Crystal record: Hf2V (C2/m)

This crystal was derived from Ti2Mo (C2/m; itself a constructed crystal) by replacing Ti by Hf, then replacing Mo by V.

Method
PBEsol: plane-wave DFT, gave the structure
HSE06: hybrid DFT, relaxed for itself
PET-OMat-S: machine-learned potential, relaxed for itself
r2SCAN: meta-GGA DFT, relaxed for itself

Computing times, on virtual CPUs of a shared AMD EPYC server
Method | k-points | One run
PBEsol | 10×10×8 | 1.8 min on 1 CPU
r2SCAN | 10×10×8 | 98 s on 1 CPU
HSE12s | 8×8×7 | 92 s on 8 CPUs
HSE06 | 8×8×7 | 71 s on 8 CPUs
PET-OMat-S | n/a | under 1 s on 1 CPU
One run is the wall time to compute the 6-atom cell from scratch, at fixed geometry with those k-points, plus any analysis of its bands, orbitals and charges, which differs between methods.

HSE06 tends to make a metal's bands too wide and its moments too large, so a GGA is often nearer to measurement. The density of states is a broadened average over interpolated bands, and can be 20% or more from the value at the Fermi level itself.

Properties
Property | PBEsol | HSE06 | PET-OMat-S | r2SCAN
Formation energy (eV/atom) | 0.108 | 0.105 | 0.106 | 0.112
Volume per atom (Å³) | 18.58 | 19.57 | 19.41 | 19.25
Density of states at E_F (states/eV per atom) | 1.28 | 0.54 | n/a | 1.07
Highest phonon at Γ (cm⁻¹) | 247 | n/a | 214 | n/a

It has no band gap in PBEsol, and the states at the Fermi level are mainly Hf d and V d. It has none in HSE12s or HSE06 either.

Stability
At 0 K, PBEsol finds it unstable against strain. In PBEsol it is unstable against its elements.

Structure
Monoclinic, C2/m (No. 12), with a = 9.830 Å, b = 4.710 Å, c = 5.810 Å, β = 124.0°
Hf 4i (0.042, 0, 0.288), 4i (0.673, 0, 0.085)
V 4i (0.366, 0, 0.428)